Relaxed structures: Fm-3m CoSi2(110) on F-43m BN(100)

2 cells of CoSi2(110) on 6 of BN(100), with [1-10] along [001]; the film is strained by +2.0% and −3.8% in the plane and +0.7% along its normal. The learned potential PET-MAD placed the film on the substrate, for up to three pairs of terminations. DFT then relaxed up to 6 Å on each side of the interface, with the rest of the substrate held and the rest of the film rigid, and the same atoms of each slab alone.

The slab of F-43m BN(100) alone (48 B and 48 N atoms), relaxed in r2SCAN+rVV10:
96
Lattice="2.5531 2.5531 0 -7.6592 7.6592 0 0 0 28" pbc="T T F"
N -0.002 3.834 6.798
N -2.555 6.387 6.798
N -5.109 8.94 6.798
B -0.996 3.83 7.752
B 0.99 3.831 7.752
B -3.549 6.383 7.752
B -1.563 6.384 7.752
B -6.102 8.936 7.752
B -4.116 8.937 7.752
N -1.277 2.553 8.577
N 1.275 2.553 8.577
N -3.83 5.106 8.577
N -1.278 5.106 8.577
N -6.383 7.659 8.577
N -3.831 7.659 8.577
B 0 0.021 9.501
B 0 2.533 9.501
B -2.553 2.574 9.501
B -5.106 5.127 9.501
B -2.553 5.086 9.501
B -5.106 7.639 9.501
N -0.001 1.276 10.392
N -2.554 3.829 10.392
N -0.001 3.83 10.382
N -5.107 6.383 10.392
N -2.554 6.383 10.382
N -5.107 8.936 10.382
B -1.276 1.276 11.291
B 1.276 1.276 11.291
B -3.83 3.83 11.291
B -1.276 3.83 11.291
B -6.383 6.383 11.291
B -3.83 6.383 11.291
N -1.276 2.553 12.194
N 1.277 2.553 12.194
N -3.83 5.106 12.194
N -1.276 5.106 12.194
N -6.383 7.659 12.194
N -3.83 7.659 12.194
B 0 0 13.096
B -2.553 2.553 13.096
B 0 2.553 13.096
B -5.106 5.106 13.096
B -2.553 5.106 13.096
B -5.106 7.659 13.096
N 0 1.276 13.999
N -2.553 3.83 13.999
N 0 3.83 13.999
N -5.106 6.383 13.999
N -2.553 6.383 13.999
N -5.106 8.936 13.999
B -1.276 1.276 14.902
B 1.276 1.276 14.902
B -3.83 3.83 14.902
B -1.276 3.83 14.902
B -6.383 6.383 14.902
B -3.83 6.383 14.902
N -1.276 2.553 15.804
N 1.277 2.553 15.804
N -3.83 5.106 15.804
N -1.276 5.106 15.804
N -6.383 7.659 15.804
N -3.83 7.659 15.804
B 0 0 16.707
B -2.553 2.553 16.707
B 0 2.553 16.707
B -5.106 5.106 16.707
B -2.553 5.106 16.707
B -5.106 7.659 16.707
N 0 1.276 17.61
N -2.554 3.83 17.61
N 0.001 3.83 17.607
N -5.106 6.382 17.609
N -2.554 6.383 17.606
N -5.105 8.937 17.607
B -1.26 3.829 18.51
B 1.261 3.829 18.511
B -3.814 6.381 18.511
B -1.294 6.382 18.51
B -6.365 8.936 18.51
B -3.845 8.937 18.511
N -1.278 2.553 19.423
N 1.276 2.553 19.424
N -3.828 5.105 19.424
N -1.278 5.106 19.422
N -6.382 7.66 19.424
N -3.827 7.659 19.422
B -0.001 0.282 20.266
B -0.001 2.271 20.266
B -2.555 2.835 20.267
B -2.553 4.824 20.268
B -5.105 5.388 20.267
B -5.104 7.377 20.265
N 0 1.277 21.189
N -2.554 3.829 21.189
N -5.104 6.384 21.187

The strained slab of Fm-3m CoSi2(110) alone (14 Co and 28 Si atoms), relaxed in r2SCAN+rVV10:
42
Lattice="2.5531 2.5531 0 -7.6592 7.6592 0 0 0 25.6" pbc="T T F"
Co -1.928 5.755 7.094
Co -5.734 9.562 7.094
Si -0.316 1.59 7.199
Si -2.241 3.515 7.199
Si -4.227 5.501 7.173
Si -5.988 7.263 7.173
Co -1.278 2.553 9.009
Si 0.996 2.831 8.996
Si -1 4.827 8.996
Si -2.841 6.669 9.004
Si -4.821 8.649 9.004
Co -5.108 6.382 9.096
Si -0.358 1.632 10.91
Co 1.903 1.925 10.899
Si -2.199 3.474 10.91
Si -4.17 5.445 10.93
Co -1.906 5.734 10.899
Si -6.045 7.32 10.93
Co -1.278 2.554 12.797
Si 0.986 2.841 12.798
Si -0.989 4.817 12.797
Co -5.107 6.383 12.797
Si -2.844 6.671 12.798
Si -4.819 8.647 12.797
Si -0.348 1.624 14.661
Co 1.912 1.914 14.699
Si -2.206 3.48 14.662
Si -4.178 5.453 14.661
Co -1.918 5.743 14.699
Si -6.036 7.31 14.662
Co -1.279 2.552 16.525
Co -5.109 6.382 16.525
Si 0.996 2.832 16.589
Si -0.998 4.826 16.587
Si -2.834 6.662 16.589
Si -4.827 8.656 16.587
Si -0.353 1.625 18.398
Si -2.203 3.474 18.401
Si -4.183 5.455 18.398
Si -6.033 7.303 18.401
Co -1.916 5.739 18.463
Co -5.745 9.569 18.463

The interface (48 B, 14 Co, 48 N and 28 Si atoms), relaxed in r2SCAN+rVV10:
138
Lattice="2.5531 2.5531 0 -7.6592 7.6592 0 0 0 40.32" pbc="T T F"
B 2.55 2.555 6.935
B -0.002 5.108 6.935
B -2.556 7.661 6.935
N -0.001 1.27 7.319
N -2.554 3.823 7.319
N -0.001 3.839 7.316
N -5.107 6.376 7.319
N -2.554 6.392 7.316
N -5.107 8.945 7.316
B -1.276 1.277 8.223
B 1.276 1.277 8.223
B -3.828 3.83 8.223
B -1.277 3.83 8.223
B -6.382 6.383 8.223
B -3.83 6.383 8.223
N -1.264 2.553 9.131
N 1.264 2.553 9.13
N -3.817 5.106 9.131
N -1.289 5.106 9.13
N -6.37 7.659 9.131
N -3.842 7.659 9.13
B 0 0 10.037
B -2.553 2.553 10.037
B 0.001 2.554 10.038
B -5.106 5.106 10.037
B -2.552 5.107 10.038
B -5.105 7.66 10.038
N 0 1.276 10.927
N -2.553 3.83 10.927
N 0 3.83 10.927
N -5.106 6.383 10.927
N -2.553 6.383 10.927
N -5.106 8.936 10.927
B -1.276 1.276 11.83
B 1.276 1.276 11.83
B -3.83 3.83 11.83
B -1.276 3.83 11.83
B -6.383 6.383 11.83
B -3.83 6.383 11.83
N -1.276 2.553 12.732
N 1.277 2.553 12.732
N -3.83 5.106 12.732
N -1.276 5.106 12.732
N -6.383 7.659 12.732
N -3.83 7.659 12.732
B 0 0 13.635
B -2.553 2.553 13.635
B 0 2.553 13.635
B -5.106 5.106 13.635
B -2.553 5.106 13.635
B -5.106 7.659 13.635
N 0 1.276 14.538
N -2.553 3.83 14.538
N 0 3.83 14.538
N -5.106 6.383 14.538
N -2.553 6.383 14.538
N -5.106 8.936 14.538
B -1.276 1.276 15.44
B 1.276 1.276 15.44
B -3.83 3.83 15.44
B -1.276 3.83 15.44
B -6.383 6.383 15.44
B -3.83 6.383 15.44
N -1.276 2.553 16.343
N 1.277 2.553 16.343
N -3.83 5.106 16.343
N -1.276 5.106 16.343
N -6.383 7.659 16.343
N -3.83 7.659 16.343
B 2.551 2.554 17.239
B -5.104 5.107 17.234
B -2.551 5.109 17.247
B -5.105 7.665 17.233
B -0.005 2.549 17.253
B -2.552 2.553 17.256
N -5.097 6.369 18.114
N -2.554 6.387 18.15
N -5.103 8.952 18.109
N -0.022 1.277 18.155
N -2.545 3.824 18.169
N -0.008 3.836 18.179
B -3.83 3.845 19.044
B -6.366 6.39 19.023
B -3.86 6.44 19.041
B -6.363 8.919 19.023
B -1.261 3.821 19.105
B 1.257 3.781 19.09
N -6.303 7.654 19.839
N 1.245 2.518 19.939
N -1.318 5.128 19.941
N -3.848 7.671 19.918
N -3.853 5.116 19.967
N -1.228 2.594 20.097
B -2.58 5.223 20.511
B -5.091 7.816 20.57
B 0.072 2.223 20.659
Si -1.932 2.868 21.943
Si -4.027 4.833 21.959
Co -1.585 5.133 22.025
Co -5.58 8.974 22.192
Si -0.133 1.006 22.308
Si -6.02 6.796 22.251
Co -4.916 5.744 23.831
Si -2.643 6.022 23.914
Co -1.173 1.998 23.995
Si -0.85 4.227 23.992
Si -4.65 8.017 24.026
Si 1.084 2.287 24.055
Si -4.047 4.858 25.825
Si -5.878 6.699 25.843
Si -0.205 1.031 25.883
Si -2.089 2.905 25.871
Co -1.801 5.163 25.866
Co -5.588 8.966 25.852
Co -1.141 1.957 27.74
Si 1.123 2.244 27.74
Si -0.852 4.22 27.74
Co -4.97 5.786 27.74
Si -2.707 6.074 27.74
Si -4.682 8.05 27.74
Si -0.211 1.027 29.604
Si -2.069 2.883 29.604
Si -4.041 4.856 29.604
Co -1.781 5.146 29.642
Si -5.899 6.713 29.604
Co -5.61 8.976 29.642
Co -1.142 1.955 31.468
Si 1.133 2.235 31.531
Si -0.861 4.229 31.529
Co -4.972 5.785 31.468
Si -2.697 6.065 31.531
Si -4.69 8.059 31.529
Si -0.216 1.028 33.341
Si -2.067 2.877 33.343
Si -4.046 4.858 33.341
Si -5.896 6.707 33.343
Co -1.779 5.142 33.405
Co -5.609 8.972 33.405
